Relaxed crystal structures

Mo2N3 (P63/mcm), relaxed in r2SCAN:
{"group": "P6_3/mcm", "cell": {"a": 4.949, "c": 18.82}, "sites": [["Mo", "4d", "1/3", "2/3", 0], ["Mo", "4e", 0, 0, 0.1439], ["Mo", "8h", "1/3", "2/3", 0.1467], ["N", "12k", 0.3333, 0, 0.0768], ["N", "12k", 0.333, 0, 0.2133]]}

MoN (Pnma), relaxed in r2SCAN:
{"group": "Pnma", "cell": {"a": 5.617, "b": 2.854, "c": 5.017}, "sites": [["Mo", "4c", 0.0022, 0.25, 0.2221], ["N", "4c", 0.2333, 0.25, 0.582]]}

Mo5N8 (Cmcm), relaxed in PBEsol:
{"group": "Cmcm", "cell": {"a": 8.584, "b": 4.994, "c": 15.567}, "sites": [["Mo", "8f", 0, 0.0001, 0.089], ["Mo", "4c", 0, 0.7147, 0.25], ["Mo", "8g", 0.1659, 0.232, 0.25], ["N", "8f", 0, 0.7493, 0.0075], ["N", "8f", 0, 0.3801, 0.171], ["N", "16h", 0.1638, 0.8968, 0.1689]]}

MoN (Cmce), relaxed in r2SCAN:
{"group": "Cmce", "cell": {"a": 5.747, "b": 10.003, "c": 5.61}, "sites": [["Mo", "8d", 0.2248, 0, 0], ["Mo", "8f", 0, 0.2347, 0.0001], ["N", "8f", 0, 0.0835, 0.2731], ["N", "8e", 0.25, 0.3335, 0.25]]}
